Relaxed crystal structures

Tb3CuSnSe7 (P63), relaxed in r2SCAN:
{"group": "P6_3", "cell": {"a": 10.215, "c": 6.5}, "sites": [["Tb", "6c", 0.1532, 0.3583, 0], ["Cu", "2a", 0, 0, 0.3973], ["Sn", "2b", "1/3", "2/3", 0.5714], ["Se", "2b", "1/3", "2/3", 0.1834], ["Se", "6c", 0.08, 0.5592, 0.7509], ["Se", "6c", 0.117, 0.2628, 0.4242]]}

La3CuSnSe7 (P63), relaxed in r2SCAN:
{"group": "P6_3", "cell": {"a": 10.77, "c": 6.378}, "sites": [["La", "6c", 0.1363, 0.3558, 0], ["Cu", "2a", 0, 0, 0.4575], ["Sn", "2b", "1/3", "2/3", 0.5799], ["Se", "2b", "1/3", "2/3", 0.1888], ["Se", "6c", 0.0877, 0.5719, 0.7456], ["Se", "6c", 0.0982, 0.2521, 0.4701]]}

Cu2Sn3S7 (P63), relaxed in r2SCAN:
{"group": "P6_3", "cell": {"a": 9.787, "c": 6.05}, "sites": [["Sn", "6c", 0.1187, 0.4061, 0], ["Cu", "2a", 0, 0, 0.2566], ["Cu", "2b", "1/3", "2/3", 0.5527], ["S", "2b", "1/3", "2/3", 0.1944], ["S", "6c", 0.1135, 0.6263, 0.7387], ["S", "6c", 0.2064, 0.2328, 0.1977]]}

BiCuSn4Te6 (P63), relaxed in r2SCAN:
{"group": "P6_3", "cell": {"a": 7.485, "c": 17.097}, "sites": [["Sn", "6c", 0.6698, 0.0021, 0.268], ["Sn", "2a", 0, 0, 0.0043], ["Bi", "2b", "1/3", "2/3", 0.0137], ["Cu", "2b", "1/3", "2/3", 0.5757], ["Te", "6c", 0.332, 0.0057, 0.1015], ["Te", "6c", 0.3359, -0.0007, 0.3645]]}

Sr3BiCuSnTe6 (P63), relaxed in r2SCAN:
{"group": "P6_3", "cell": {"a": 7.844, "c": 15.775}, "sites": [["Sr", "6c", 0.6644, -0.005, 0.268], ["Sn", "2a", 0, 0, 0.0099], ["Bi", "2b", "1/3", "2/3", 0.0096], ["Cu", "2b", "1/3", "2/3", 0.6241], ["Te", "6c", 0.3417, 0.0036, 0.1325], ["Te", "6c", 0.3365, 0.0117, 0.3997]]}

Pb3BiCuSnTe6 (P63), relaxed in r2SCAN:
{"group": "P6_3", "cell": {"a": 7.634, "c": 16.447}, "sites": [["Pb", "6c", 0.6687, 0.0011, 0.268], ["Sn", "2a", 0, 0, 0.0039], ["Bi", "2b", "1/3", "2/3", 0.013], ["Cu", "2b", "1/3", "2/3", 0.5855], ["Te", "6c", 0.3348, 0.0061, 0.1054], ["Te", "6c", 0.3366, 0.0022, 0.3734]]}

Pb3BiCuSnTe6 (P63), relaxed in PBEsol:
{"group": "P6_3", "cell": {"a": 7.564, "c": 15.663}, "sites": [["Pb", "6c", 0.6697, 0.0037, 0.268], ["Sn", "2a", 0, 0, 0.0057], ["Bi", "2b", "1/3", "2/3", 0.013], ["Cu", "2b", "1/3", "2/3", 0.6014], ["Te", "6c", 0.3325, 0.0049, 0.1167], ["Te", "6c", 0.3362, 0.0009, 0.3838]]}

La3CuSnS7 (P63), relaxed in r2SCAN:
{"group": "P6_3", "cell": {"a": 10.341, "c": 6.292}, "sites": [["La", "6c", 0.145, 0.4057, 0], ["Sn", "2a", 0, 0, 0.2241], ["Cu", "2b", "1/3", "2/3", 0.6049], ["S", "2b", "1/3", "2/3", 0.2339], ["S", "6c", 0.098, 0.5909, 0.7395], ["S", "6c", 0.0845, 0.2276, 0.4688]]}

Na3CuSn2S6 (P63), relaxed in r2SCAN:
{"group": "P6_3", "cell": {"a": 6.533, "c": 13.605}, "sites": [["Na", "6c", 0.6563, -0.0138, 0.25], ["Sn", "2a", 0, 0, -0.0104], ["Sn", "2b", "1/3", "2/3", -0.0109], ["Cu", "2b", "1/3", "2/3", 0.581], ["S", "6c", 0.3252, -0.0092, 0.1011], ["S", "6c", 0.3333, 0.0246, 0.3858]]}

Tl3CuSn2Se3S3 (P63), relaxed in r2SCAN:
{"group": "P6_3", "cell": {"a": 6.714, "c": 15.42}, "sites": [["Tl", "6c", 0.6536, -0.0108, 0.25], ["Sn", "2a", 0, 0, -0.0058], ["Sn", "2b", "1/3", "2/3", -0.0046], ["Cu", "2b", "1/3", "2/3", 0.568], ["S", "6c", 0.3288, -0.001, 0.0865], ["Se", "6c", 0.3337, 0.0122, 0.3945]]}

Tl3CuSn2S6 (P63), relaxed in r2SCAN:
{"group": "P6_3", "cell": {"a": 6.612, "c": 15.187}, "sites": [["Tl", "6c", 0.6457, -0.0187, 0.25], ["Sn", "2a", 0, 0, -0.0158], ["Sn", "2b", "1/3", "2/3", -0.0145], ["Cu", "2b", "1/3", "2/3", 0.5618], ["S", "6c", 0.3276, -0.0023, 0.078], ["S", "6c", 0.3336, 0.029, 0.3881]]}
